Relaxed structures from a DFT study of the Σ13 (510)[001] symmetric tilt grain boundary in fcc Al

They can include metastable forms and reference structures, such as a clean host or a free molecule. Learned potentials proposed many of the starting structures, and made any amorphous part.

One form of the boundary (Al68), relaxed in r2SCAN:
68
Lattice="3.9947 0 0 0 10.1844 0 0 0 27.3918" pbc="T T T"
Al 2.996 7.99 0.022
Al 0.999 6.041 0.421
Al 2.996 4.102 0.809
Al 0.999 2.153 1.216
Al 2.996 0.182 1.592
Al 0.999 8.385 1.973
Al 2.996 6.41 2.385
Al 0.999 4.469 2.833
Al 2.996 2.556 3.185
Al 0.999 0.605 3.537
Al 2.996 8.794 3.877
Al 0.999 6.768 4.34
Al 2.996 4.819 4.86
Al 0.999 3.004 5.313
Al 2.996 1.055 5.46
Al 0.999 9.137 5.738
Al 2.996 7.1 6.2
Al 2.996 3.339 7.435
Al 0.999 1.272 7.459
Al 2.996 9.499 7.458
Al 0.999 5.371 7.795
Al 2.996 7.203 8.797
Al 0.999 9.197 9.207
Al 2.996 1.088 9.457
Al 0.999 3.021 9.614
Al 2.996 4.849 10.039
Al 0.999 6.8 10.598
Al 2.996 8.84 11.076
Al 0.999 0.65 11.398
Al 2.996 2.599 11.727
Al 0.999 4.503 12.101
Al 2.996 6.448 12.539
Al 0.999 8.429 12.963
Al 2.996 0.23 13.349
Al 0.999 2.194 13.718
Al 2.996 4.144 14.117
Al 0.999 6.083 14.505
Al 2.996 8.031 14.912
Al 0.999 10.002 15.288
Al 2.996 1.799 15.669
Al 0.999 3.774 16.081
Al 2.996 5.716 16.529
Al 0.999 7.629 16.881
Al 2.996 9.579 17.233
Al 0.999 1.391 17.573
Al 2.996 3.417 18.036
Al 0.999 5.366 18.556
Al 2.996 7.18 19.009
Al 0.999 9.129 19.156
Al 2.996 1.047 19.434
Al 0.999 3.084 19.896
Al 0.999 6.846 21.131
Al 0.999 0.685 21.154
Al 2.996 8.912 21.155
Al 2.996 4.814 21.491
Al 0.999 2.981 22.493
Al 2.996 0.987 22.903
Al 0.999 9.097 23.153
Al 2.996 7.163 23.31
Al 0.999 5.336 23.735
Al 2.996 3.385 24.294
Al 0.999 1.345 24.772
Al 2.996 9.534 25.094
Al 0.999 7.585 25.423
Al 2.996 5.681 25.797
Al 0.999 3.737 26.235
Al 2.996 1.755 26.659
Al 0.999 9.954 27.045

One form of the boundary (Al138), relaxed in r2SCAN:
138
Lattice="7.9893 0 0 0 10.1844 0 0 0 27.7603" pbc="T T T"
Al 0.994 5.022 0.326
Al 4.998 5.019 0.343
Al 3.002 3.055 0.708
Al 6.984 3.061 0.703
Al 0.997 1.103 1.117
Al 4.994 1.097 1.108
Al 2.999 9.339 1.517
Al 6.987 9.337 1.511
Al 0.999 7.385 1.921
Al 4.993 7.414 1.905
Al 2.992 5.431 2.287
Al 6.994 5.434 2.292
Al 0.998 3.471 2.618
Al 4.994 3.463 2.672
Al 3.04 1.468 3.066
Al 6.947 1.471 3.061
Al 0.998 9.682 3.508
Al 4.994 9.709 3.566
Al 2.991 7.79 3.913
Al 6.995 7.789 3.915
Al 4.993 5.924 4.2
Al 0.999 5.86 4.261
Al 2.982 3.839 4.576
Al 7.004 3.838 4.577
Al 0.998 1.843 4.824
Al 4.995 1.871 5.116
Al 3.001 10.039 5.513
Al 6.987 10.04 5.511
Al 0.998 8.215 6.1
Al 2.991 6.267 6.235
Al 6.996 6.265 6.236
Al 4.995 8.246 6.167
Al 4.993 4.367 6.318
Al 0.999 4.186 6.428
Al 2.405 1.896 7.073
Al 7.582 1.896 7.074
Al 4.993 2.249 7.841
Al 3.036 4.311 8.174
Al 6.951 4.31 8.176
Al 0.998 6.296 8.256
Al 4.994 6.374 8.292
Al 2.944 8.358 8.269
Al 7.044 8.358 8.27
Al 0.999 0.155 8.866
Al 4.993 10.079 9.003
Al 2.991 1.986 9.67
Al 6.996 1.985 9.668
Al 0.999 3.97 9.971
Al 4.993 3.997 10.047
Al 2.988 6.019 10.274
Al 6.999 6.019 10.275
Al 0.999 7.959 10.499
Al 4.994 7.886 10.617
Al 2.994 9.798 10.972
Al 6.993 9.799 10.973
Al 0.997 1.585 11.489
Al 4.995 1.58 11.5
Al 2.988 3.604 11.925
Al 7 3.602 11.922
Al 1.001 5.583 12.23
Al 4.991 5.573 12.277
Al 2.987 7.525 12.604
Al 7 7.523 12.604
Al 0.996 9.447 12.994
Al 4.996 9.448 13.014
Al 2.996 1.21 13.417
Al 6.991 1.215 13.428
Al 0.999 3.194 13.837
Al 4.993 3.186 13.839
Al 2.991 5.165 14.223
Al 6.996 5.162 14.206
Al 1.005 7.124 14.583
Al 4.987 7.129 14.588
Al 2.995 9.087 14.988
Al 6.992 9.082 14.997
Al 1.002 0.847 15.391
Al 4.99 0.845 15.397
Al 2.996 2.77 15.785
Al 6.99 2.799 15.801
Al 0.995 4.75 16.172
Al 4.997 4.753 16.167
Al 6.992 6.714 16.498
Al 2.995 6.722 16.552
Al 1.042 8.714 16.941
Al 4.949 8.716 16.946
Al 2.995 0.476 17.446
Al 6.992 0.502 17.388
Al 0.994 2.396 17.795
Al 4.998 2.395 17.793
Al 2.996 4.26 18.081
Al 6.991 4.325 18.142
Al 0.985 6.347 18.457
Al 5.007 6.345 18.456
Al 6.991 8.341 18.704
Al 2.994 8.313 18.996
Al 1.003 0.144 19.391
Al 4.988 0.146 19.393
Al 2.995 1.938 20.047
Al 6.991 1.97 19.98
Al 0.993 3.919 20.116
Al 4.999 3.918 20.115
Al 2.997 5.817 20.198
Al 6.99 5.998 20.308
Al 0.408 8.288 20.954
Al 5.584 8.289 20.953
Al 2.996 7.935 21.721
Al 0.946 1.826 22.15
Al 5.046 1.827 22.149
Al 6.991 3.889 22.136
Al 1.038 5.874 22.056
Al 4.954 5.874 22.055
Al 2.995 3.81 22.172
Al 6.99 10.029 22.747
Al 2.996 0.105 22.883
Al 0.994 8.2 23.548
Al 4.998 8.198 23.55
Al 2.996 6.188 23.927
Al 6.991 6.214 23.852
Al 0.99 4.166 24.155
Al 5.002 4.165 24.154
Al 6.99 2.225 24.379
Al 2.995 2.298 24.497
Al 0.997 0.386 24.853
Al 4.996 0.387 24.853
Al 2.994 8.605 25.38
Al 6.992 8.599 25.37
Al 0.99 6.582 25.802
Al 5.002 6.58 25.805
Al 6.988 4.601 26.111
Al 2.998 4.611 26.157
Al 0.989 2.661 26.484
Al 5.002 2.659 26.484
Al 2.993 0.736 26.894
Al 6.993 0.737 26.875
Al 0.999 8.969 27.308
Al 4.993 8.975 27.297
Al 2.996 6.998 27.719
Al 6.99 6.991 27.718

One form of the boundary (Al140), relaxed in r2SCAN:
140
Lattice="7.9893 0 0 0 10.1844 0 0 0 28.1526" pbc="T T T"
Al 0.998 6.438 0.141
Al 4.997 6.436 0.157
Al 2.995 4.476 0.59
Al 6.995 4.461 0.562
Al 0.987 2.532 1.013
Al 5.008 2.532 1.007
Al 3 0.603 1.333
Al 6.99 0.615 1.393
Al 0.993 8.831 1.679
Al 5.002 8.831 1.678
Al 2.995 6.871 2.021
Al 6.995 6.81 2.072
Al 0.936 4.817 2.547
Al 5.062 4.814 2.547
Al 2.998 2.869 3.012
Al 6.993 2.949 3.171
Al 0.991 1.038 3.404
Al 5.004 1.039 3.402
Al 2.997 9.239 3.573
Al 6.993 9.182 3.648
Al 0.96 7.194 3.916
Al 5.037 7.195 3.914
Al 3 5.226 4.194
Al 6.995 5.311 4.686
Al 6.992 1.273 5.442
Al 2.998 1.364 5.441
Al 0.998 3.389 5.482
Al 4.999 3.392 5.481
Al 1.019 9.433 5.491
Al 4.978 9.434 5.49
Al 2.999 7.499 5.683
Al 0.471 6.852 6.582
Al 5.529 6.852 6.579
Al 2.993 5.086 6.707
Al 6.992 9.153 7.261
Al 2.998 9.436 7.394
Al 0.943 1.072 7.507
Al 5.051 1.077 7.507
Al 6.993 3.024 7.682
Al 2.995 2.81 7.931
Al 0.924 4.841 8.36
Al 5.068 4.839 8.352
Al 2.993 6.938 8.66
Al 6.991 6.823 8.855
Al 0.985 8.819 9.159
Al 5.008 8.819 9.155
Al 6.991 0.637 9.497
Al 2.995 0.628 9.638
Al 0.979 2.553 9.901
Al 5.012 2.555 9.903
Al 2.994 4.519 10.261
Al 6.99 4.487 10.338
Al 1.029 6.464 10.715
Al 4.961 6.463 10.707
Al 2.995 8.422 11.134
Al 6.991 8.429 11.13
Al 0.982 0.203 11.502
Al 5.009 0.195 11.499
Al 2.993 2.19 11.889
Al 6.992 2.156 11.877
Al 1.005 4.126 12.276
Al 4.985 4.131 12.275
Al 2.997 6.078 12.684
Al 6.987 6.089 12.679
Al 0.998 8.037 13.091
Al 4.992 8.025 13.088
Al 2.989 9.986 13.451
Al 6.996 9.978 13.465
Al 0.998 1.767 13.831
Al 4.992 1.76 13.803
Al 2.992 3.748 14.233
Al 6.991 3.746 14.218
Al 0.994 5.724 14.638
Al 4.994 5.708 14.666
Al 2.982 7.652 15.083
Al 7.003 7.653 15.089
Al 4.99 9.581 15.409
Al 0.999 9.569 15.469
Al 2.987 1.353 15.754
Al 6.996 1.353 15.755
Al 4.995 3.313 16.097
Al 0.994 3.374 16.148
Al 2.927 5.37 16.623
Al 7.053 5.367 16.624
Al 4.992 7.315 17.088
Al 0.996 7.235 17.247
Al 2.986 9.145 17.478
Al 6.998 9.147 17.48
Al 4.992 0.945 17.649
Al 0.996 1.002 17.724
Al 2.952 2.99 17.99
Al 7.029 2.99 17.993
Al 4.989 4.959 18.27
Al 0.994 4.874 18.762
Al 4.991 8.821 19.517
Al 0.997 8.912 19.519
Al 3.012 0.751 19.566
Al 6.97 0.752 19.567
Al 2.991 6.793 19.557
Al 6.991 6.795 19.558
Al 4.99 2.685 19.759
Al 2.46 3.333 20.655
Al 7.518 3.332 20.659
Al 4.996 5.098 20.783
Al 0.998 1.031 21.337
Al 4.992 0.748 21.47
Al 2.938 9.108 21.584
Al 7.047 9.112 21.583
Al 0.996 7.16 21.759
Al 4.994 7.374 22.007
Al 2.922 5.346 22.428
Al 7.065 5.343 22.436
Al 4.996 3.247 22.737
Al 0.998 3.362 22.931
Al 2.982 1.366 23.231
Al 7.004 1.366 23.236
Al 0.998 9.547 23.573
Al 4.995 9.556 23.714
Al 2.977 7.63 23.98
Al 7.011 7.631 23.977
Al 4.995 5.665 24.337
Al 0.999 5.698 24.414
Al 3.029 3.721 24.783
Al 6.961 3.721 24.792
Al 0.999 1.755 25.206
Al 4.995 1.762 25.21
Al 2.981 9.99 25.575
Al 7.007 9.981 25.578
Al 0.997 8.028 25.953
Al 4.996 7.994 25.966
Al 3.004 6.053 26.351
Al 6.985 6.058 26.353
Al 1.002 4.096 26.755
Al 4.992 4.106 26.76
Al 6.991 2.147 27.167
Al 2.998 2.16 27.165
Al 0.994 0.207 27.541
Al 5 0.198 27.528
Al 2.998 8.424 27.88
Al 6.991 8.418 27.907

One form of the boundary (Al70), relaxed in r2SCAN:
70
Lattice="3.9947 0 0 0 10.1844 0 0 0 28.2726" pbc="T T T"
Al 2.996 8.037 0
Al 0.999 6.079 0.411
Al 2.996 4.106 0.814
Al 0.999 2.147 1.225
Al 2.996 0.195 1.603
Al 0.999 8.428 1.961
Al 2.996 6.458 2.363
Al 0.999 4.482 2.762
Al 2.996 2.528 3.205
Al 0.999 0.592 3.585
Al 2.996 8.824 3.932
Al 0.999 6.881 4.284
Al 2.996 4.84 4.692
Al 0.999 2.891 5.251
Al 2.996 1.045 5.603
Al 0.999 9.199 5.863
Al 2.996 7.196 6.275
Al 0.999 5.255 6.439
Al 0.999 1.334 7.681
Al 2.996 3.398 7.681
Al 2.996 9.499 7.681
Al 0.999 5.255 8.923
Al 2.996 7.196 9.087
Al 0.999 9.199 9.499
Al 2.996 1.045 9.759
Al 0.999 2.891 10.11
Al 2.996 4.84 10.67
Al 0.999 6.881 11.077
Al 2.996 8.824 11.43
Al 0.999 0.592 11.777
Al 2.996 2.528 12.156
Al 0.999 4.482 12.599
Al 2.996 6.458 12.999
Al 0.999 8.428 13.401
Al 2.996 0.195 13.759
Al 0.999 2.147 14.137
Al 2.996 4.106 14.548
Al 0.999 6.079 14.95
Al 2.996 8.037 15.361
Al 0.999 9.989 15.739
Al 2.996 1.756 16.097
Al 0.999 3.727 16.499
Al 2.996 5.703 16.899
Al 0.999 7.657 17.342
Al 2.996 9.592 17.721
Al 0.999 1.36 18.068
Al 2.996 3.304 18.42
Al 0.999 5.344 18.828
Al 2.996 7.294 19.388
Al 0.999 9.139 19.739
Al 2.996 0.986 19.999
Al 0.999 2.988 20.411
Al 2.996 4.929 20.575
Al 0.999 0.685 21.817
Al 0.999 6.786 21.817
Al 2.996 8.851 21.817
Al 2.996 4.929 23.059
Al 0.999 2.988 23.223
Al 2.996 0.986 23.635
Al 0.999 9.139 23.895
Al 2.996 7.294 24.246
Al 0.999 5.344 24.806
Al 2.996 3.304 25.214
Al 0.999 1.36 25.566
Al 2.996 9.592 25.913
Al 0.999 7.657 26.293
Al 2.996 5.703 26.735
Al 0.999 3.727 27.135
Al 2.996 1.756 27.537
Al 0.999 9.989 27.895

One form of the boundary (Al70), relaxed in r2SCAN:
70
Lattice="3.9947 0 0 0 10.1844 0 0 0 28.388" pbc="T T T"
Al 2.996 7.638 0.058
Al 0.999 5.697 0.451
Al 2.996 3.735 0.823
Al 0.999 1.75 1.226
Al 2.996 9.958 1.635
Al 0.999 8.008 2.05
Al 2.996 6.086 2.452
Al 0.999 4.136 2.764
Al 2.996 2.157 3.132
Al 0.999 0.149 3.575
Al 2.996 8.4 4.066
Al 0.999 6.492 4.494
Al 2.996 4.495 4.734
Al 0.999 2.505 5.032
Al 2.996 0.697 5.47
Al 0.999 8.848 6.024
Al 0.999 4.629 6.559
Al 2.996 6.763 6.63
Al 0.999 1.67 7.681
Al 2.996 9.721 7.751
Al 2.996 3.756 8.286
Al 0.999 5.789 8.84
Al 2.996 7.598 9.278
Al 0.999 9.588 9.577
Al 2.996 1.4 9.816
Al 0.999 3.308 10.244
Al 2.996 5.241 10.735
Al 0.999 7.249 11.178
Al 2.996 9.229 11.546
Al 0.999 0.994 11.858
Al 2.996 2.916 12.26
Al 0.999 4.866 12.675
Al 2.996 6.842 13.084
Al 0.999 8.827 13.487
Al 2.996 0.605 13.859
Al 0.999 2.546 14.252
Al 2.996 4.488 14.645
Al 0.999 6.449 15.017
Al 2.996 8.435 15.42
Al 0.999 0.227 15.829
Al 2.996 2.176 16.244
Al 0.999 4.098 16.646
Al 2.996 6.048 16.958
Al 0.999 8.027 17.326
Al 2.996 10.035 17.769
Al 0.999 1.784 18.26
Al 2.996 3.692 18.688
Al 0.999 5.689 18.928
Al 2.996 7.679 19.226
Al 0.999 9.488 19.664
Al 2.996 1.336 20.218
Al 0.999 3.422 20.824
Al 2.996 5.556 20.753
Al 0.999 0.464 21.945
Al 2.996 8.514 21.875
Al 0.999 6.429 22.48
Al 2.996 4.396 23.034
Al 0.999 2.587 23.472
Al 2.996 0.597 23.771
Al 0.999 8.785 24.01
Al 2.996 6.876 24.438
Al 0.999 4.943 24.929
Al 2.996 2.935 25.372
Al 0.999 0.956 25.74
Al 2.996 9.191 26.052
Al 0.999 7.269 26.454
Al 2.996 5.319 26.869
Al 0.999 3.343 27.278
Al 2.996 1.357 27.681
Al 0.999 9.58 28.053

The boundary's supercell (Al204), relaxed in r2SCAN:
204
Lattice="11.984 0 0 0 10.1844 0 0 0 27.3918" pbc="T T T"
Al 2.996 7.992 0.025
Al 6.991 7.992 0.025
Al 10.986 7.992 0.024
Al 0.999 6.038 0.419
Al 4.993 6.038 0.418
Al 8.988 6.038 0.418
Al 2.996 4.099 0.801
Al 6.991 4.099 0.801
Al 10.986 4.099 0.801
Al 0.999 2.144 1.206
Al 4.994 2.144 1.206
Al 8.988 2.144 1.206
Al 2.996 0.175 1.589
Al 6.991 0.175 1.589
Al 10.986 0.175 1.589
Al 1 8.375 1.979
Al 4.994 8.374 1.978
Al 8.988 8.374 1.98
Al 2.996 6.402 2.387
Al 6.991 6.402 2.387
Al 10.986 6.402 2.387
Al 0.999 4.459 2.835
Al 4.994 4.459 2.834
Al 8.988 4.459 2.834
Al 2.997 2.547 3.19
Al 6.991 2.548 3.19
Al 10.986 2.547 3.19
Al 0.999 0.597 3.545
Al 4.994 0.596 3.544
Al 8.988 0.596 3.545
Al 2.997 8.781 3.888
Al 6.991 8.781 3.887
Al 10.986 8.781 3.888
Al 4.993 6.754 4.349
Al 8.987 6.753 4.35
Al 0.998 6.753 4.35
Al 2.996 4.808 4.874
Al 6.99 4.808 4.875
Al 10.986 4.808 4.875
Al 0.999 2.991 5.306
Al 4.993 2.992 5.307
Al 8.988 2.992 5.306
Al 2.995 1.045 5.455
Al 6.99 1.045 5.455
Al 10.985 1.045 5.455
Al 0.999 9.12 5.743
Al 4.994 9.12 5.744
Al 8.988 9.119 5.744
Al 2.997 7.093 6.2
Al 6.99 7.094 6.201
Al 10.986 7.093 6.2
Al 2.995 3.34 7.434
Al 6.991 3.338 7.434
Al 10.984 3.339 7.433
Al 0.998 1.265 7.457
Al 4.993 1.265 7.457
Al 8.988 1.265 7.457
Al 2.996 9.492 7.456
Al 6.99 9.493 7.457
Al 10.985 9.492 7.456
Al 0.998 5.378 7.791
Al 4.994 5.379 7.785
Al 8.988 5.381 7.79
Al 2.996 7.203 8.794
Al 6.99 7.205 8.794
Al 10.985 7.204 8.794
Al 0.999 9.188 9.196
Al 4.992 9.189 9.196
Al 8.988 9.189 9.196
Al 2.996 1.09 9.449
Al 6.991 1.089 9.449
Al 10.985 1.089 9.449
Al 0.998 3.023 9.6
Al 4.992 3.024 9.598
Al 8.987 3.024 9.599
Al 2.996 4.846 10.017
Al 6.991 4.846 10.016
Al 10.985 4.846 10.017
Al 0.999 6.794 10.587
Al 4.993 6.794 10.586
Al 8.988 6.794 10.586
Al 2.995 8.837 11.065
Al 6.991 8.837 11.064
Al 10.985 8.836 11.065
Al 0.998 0.649 11.39
Al 4.993 0.65 11.389
Al 8.988 0.65 11.389
Al 2.995 2.598 11.722
Al 6.99 2.598 11.722
Al 10.985 2.599 11.722
Al 0.999 4.502 12.097
Al 4.993 4.502 12.096
Al 8.988 4.502 12.097
Al 2.996 6.447 12.534
Al 6.991 6.447 12.534
Al 10.985 6.447 12.534
Al 0.998 8.43 12.959
Al 4.993 8.429 12.959
Al 8.988 8.429 12.959
Al 2.996 0.233 13.351
Al 6.991 0.233 13.351
Al 10.985 0.233 13.351
Al 0.998 2.192 13.72
Al 4.993 2.193 13.721
Al 8.988 2.193 13.72
Al 2.996 4.146 14.114
Al 6.991 4.147 14.114
Al 10.985 4.147 14.114
Al 0.998 6.085 14.497
Al 4.993 6.085 14.497
Al 8.988 6.086 14.497
Al 2.996 8.04 14.902
Al 6.99 8.04 14.902
Al 10.985 8.04 14.902
Al 0.998 10.009 15.285
Al 4.993 10.009 15.285
Al 8.988 10.009 15.285
Al 2.996 1.81 15.675
Al 6.99 1.81 15.674
Al 10.984 1.81 15.675
Al 0.998 3.783 16.083
Al 4.993 3.782 16.082
Al 8.988 3.782 16.083
Al 2.996 5.725 16.53
Al 6.99 5.725 16.53
Al 10.985 5.725 16.53
Al 0.998 7.637 16.885
Al 4.993 7.637 16.886
Al 8.987 7.637 16.885
Al 2.996 9.588 17.241
Al 6.99 9.589 17.24
Al 10.985 9.588 17.241
Al 0.998 1.403 17.584
Al 4.993 1.403 17.583
Al 8.987 1.403 17.584
Al 2.997 3.432 18.046
Al 6.991 3.431 18.045
Al 10.986 3.431 18.046
Al 0.998 5.376 18.57
Al 4.994 5.376 18.571
Al 8.988 5.376 18.57
Al 2.996 7.192 19.002
Al 6.991 7.192 19.003
Al 10.985 7.193 19.002
Al 0.999 9.14 19.15
Al 4.994 9.139 19.151
Al 8.988 9.139 19.151
Al 2.996 1.066 19.439
Al 6.99 1.065 19.44
Al 10.985 1.064 19.439
Al 0.998 3.091 19.896
Al 4.994 3.091 19.896
Al 8.987 3.092 19.896
Al 1 6.845 21.129
Al 4.993 6.847 21.13
Al 8.989 6.845 21.129
Al 0.999 0.692 21.152
Al 4.994 0.691 21.153
Al 8.988 0.693 21.152
Al 2.996 8.919 21.153
Al 6.991 8.919 21.153
Al 10.986 8.919 21.153
Al 2.996 4.804 21.486
Al 6.99 4.805 21.481
Al 10.986 4.807 21.487
Al 0.999 2.981 22.49
Al 4.994 2.98 22.49
Al 8.988 2.981 22.49
Al 2.996 0.995 22.892
Al 6.992 0.995 22.892
Al 10.985 0.996 22.892
Al 0.999 9.095 23.144
Al 4.993 9.095 23.145
Al 8.988 9.095 23.145
Al 2.997 7.16 23.295
Al 6.991 7.16 23.294
Al 10.986 7.161 23.296
Al 0.999 5.338 23.713
Al 4.993 5.338 23.712
Al 8.988 5.338 23.713
Al 2.996 3.391 24.282
Al 6.991 3.391 24.282
Al 10.985 3.391 24.282
Al 0.999 1.348 24.761
Al 4.993 1.348 24.76
Al 8.988 1.348 24.761
Al 2.996 9.535 25.085
Al 6.991 9.535 25.085
Al 10.986 9.536 25.086
Al 0.999 7.586 25.418
Al 4.994 7.586 25.418
Al 8.989 7.586 25.418
Al 2.996 5.682 25.793
Al 6.991 5.682 25.792
Al 10.985 5.683 25.793
Al 0.999 3.738 26.23
Al 4.993 3.737 26.23
Al 8.988 3.738 26.23
Al 2.996 1.755 26.655
Al 6.991 1.755 26.655
Al 10.986 1.755 26.655
Al 0.999 9.952 27.047
Al 4.993 9.952 27.047
Al 8.988 9.951 27.047

The boundary's supercell (Al202), relaxed in r2SCAN:
202
Lattice="11.984 0 0 0 10.1844 0 0 0 27.3918" pbc="T T T"
Al 2.996 7.972 0.031
Al 6.997 7.977 0.012
Al 10.979 7.977 0.012
Al 0.995 6.019 0.414
Al 4.996 6.019 0.414
Al 8.988 6.029 0.402
Al 2.996 4.068 0.811
Al 6.989 4.078 0.799
Al 10.986 4.079 0.799
Al 1.003 2.114 1.219
Al 4.989 2.114 1.22
Al 8.988 2.121 1.197
Al 6.982 0.145 1.605
Al 10.994 0.145 1.605
Al 2.996 0.153 1.604
Al 1.002 8.358 1.988
Al 4.99 8.358 1.988
Al 8.988 8.365 2.006
Al 2.996 6.389 2.388
Al 6.989 6.397 2.383
Al 10.987 6.397 2.382
Al 1.005 4.445 2.838
Al 4.987 4.445 2.838
Al 8.988 4.441 2.819
Al 2.996 2.489 3.234
Al 6.985 2.525 3.178
Al 10.99 2.525 3.178
Al 8.988 0.57 3.538
Al 1.013 0.553 3.598
Al 4.979 0.553 3.598
Al 2.996 8.763 3.934
Al 6.934 8.774 3.951
Al 11.042 8.774 3.95
Al 8.988 6.731 4.345
Al 0.996 6.76 4.37
Al 4.995 6.76 4.371
Al 2.996 4.793 4.861
Al 6.984 4.793 4.853
Al 10.992 4.794 4.852
Al 1.009 2.966 5.288
Al 4.983 2.966 5.289
Al 8.988 2.98 5.288
Al 6.992 1.035 5.452
Al 10.983 1.035 5.452
Al 2.996 0.956 5.585
Al 8.988 9.101 5.726
Al 1.147 9.086 5.96
Al 4.844 9.085 5.961
Al 2.995 7.042 6.21
Al 7 7.062 6.214
Al 10.976 7.063 6.214
Al 2.996 3.344 7.418
Al 6.992 3.358 7.421
Al 10.984 3.359 7.421
Al 7.01 9.488 7.445
Al 10.966 9.488 7.445
Al 0.987 1.278 7.451
Al 5.005 1.278 7.451
Al 8.988 1.277 7.453
Al 0.996 5.392 7.816
Al 4.996 5.391 7.815
Al 8.988 5.395 7.826
Al 2.997 7.294 8.733
Al 6.994 7.217 8.8
Al 10.982 7.216 8.799
Al 1.087 9.216 9.047
Al 4.906 9.217 9.048
Al 8.988 9.203 9.211
Al 2.996 1.042 9.329
Al 6.99 1.101 9.441
Al 10.986 1.101 9.441
Al 1.011 3.039 9.595
Al 4.981 3.039 9.596
Al 8.988 3.041 9.602
Al 2.996 4.904 9.98
Al 6.984 4.863 10.036
Al 10.992 4.863 10.037
Al 1.01 6.842 10.564
Al 4.983 6.842 10.564
Al 8.988 6.812 10.599
Al 2.996 8.87 11.025
Al 6.95 8.867 11.029
Al 11.027 8.867 11.028
Al 1.009 0.658 11.348
Al 4.983 0.658 11.348
Al 8.988 0.663 11.391
Al 2.996 2.601 11.662
Al 6.986 2.615 11.72
Al 10.99 2.615 11.72
Al 1.009 4.528 12.079
Al 4.984 4.528 12.079
Al 8.988 4.521 12.105
Al 2.996 6.478 12.529
Al 6.985 6.478 12.537
Al 10.992 6.478 12.536
Al 8.988 8.461 12.945
Al 1.004 8.456 12.955
Al 4.988 8.456 12.955
Al 6.983 0.25 13.344
Al 10.993 0.25 13.344
Al 2.996 0.26 13.342
Al 1.005 2.208 13.708
Al 4.987 2.208 13.708
Al 8.988 2.213 13.727
Al 2.996 4.155 14.098
Al 6.988 4.165 14.11
Al 10.989 4.165 14.11
Al 0.998 6.106 14.495
Al 4.995 6.106 14.495
Al 8.988 6.117 14.507
Al 2.996 8.063 14.893
Al 6.995 8.071 14.916
Al 10.981 8.071 14.915
Al 0.99 10.039 15.3
Al 5.002 10.039 15.301
Al 8.988 10.032 15.3
Al 2.996 1.82 15.702
Al 6.994 1.827 15.684
Al 10.982 1.827 15.684
Al 0.997 3.788 16.078
Al 4.995 3.788 16.079
Al 8.988 3.796 16.084
Al 2.996 5.743 16.515
Al 6.997 5.739 16.534
Al 10.979 5.739 16.534
Al 0.994 7.659 16.874
Al 4.999 7.659 16.874
Al 8.988 7.696 16.93
Al 2.996 9.615 17.234
Al 7.005 9.631 17.294
Al 10.971 9.631 17.294
Al 0.942 1.41 17.646
Al 5.05 1.41 17.647
Al 8.988 1.421 17.63
Al 2.996 3.453 18.041
Al 6.989 3.424 18.067
Al 10.988 3.424 18.066
Al 0.992 5.391 18.548
Al 5 5.391 18.549
Al 8.988 5.392 18.557
Al 2.996 7.205 18.984
Al 7.001 7.218 18.985
Al 10.975 7.219 18.984
Al 1 9.149 19.148
Al 4.991 9.149 19.148
Al 8.988 9.229 19.281
Al 2.996 1.083 19.422
Al 7.14 1.099 19.657
Al 10.837 1.098 19.656
Al 1.008 3.122 19.91
Al 4.984 3.122 19.91
Al 8.989 3.143 19.906
Al 1.018 0.697 21.141
Al 4.974 0.697 21.141
Al 1 6.826 21.117
Al 4.992 6.826 21.117
Al 8.988 6.84 21.114
Al 2.996 8.907 21.149
Al 6.979 8.907 21.147
Al 10.997 8.907 21.146
Al 2.996 4.789 21.522
Al 6.988 4.794 21.511
Al 10.988 4.793 21.512
Al 8.987 2.89 22.429
Al 1.002 2.968 22.495
Al 4.99 2.968 22.495
Al 7.078 0.968 22.744
Al 10.897 0.968 22.743
Al 2.996 0.981 22.907
Al 8.988 9.143 23.025
Al 0.998 9.083 23.137
Al 4.993 9.083 23.137
Al 2.996 7.144 23.298
Al 7.003 7.146 23.291
Al 10.973 7.146 23.291
Al 0.992 5.322 23.732
Al 5 5.322 23.732
Al 8.988 5.28 23.676
Al 7.001 3.343 24.26
Al 10.974 3.343 24.259
Al 2.996 3.372 24.295
Al 0.957 1.317 24.724
Al 5.034 1.317 24.725
Al 8.988 1.315 24.721
Al 7.001 9.527 25.044
Al 10.975 9.527 25.044
Al 2.996 9.521 25.087
Al 0.994 7.569 25.415
Al 4.998 7.569 25.415
Al 8.988 7.583 25.358
Al 2.996 5.663 25.8
Al 7 5.656 25.775
Al 10.975 5.656 25.775
Al 0.992 3.706 26.232
Al 4.999 3.706 26.233
Al 8.988 3.707 26.225
Al 2.996 1.724 26.641
Al 6.995 1.728 26.651
Al 10.98 1.728 26.651
Al 0.991 9.934 27.04
Al 5.001 9.934 27.04
Al 8.988 9.924 27.038
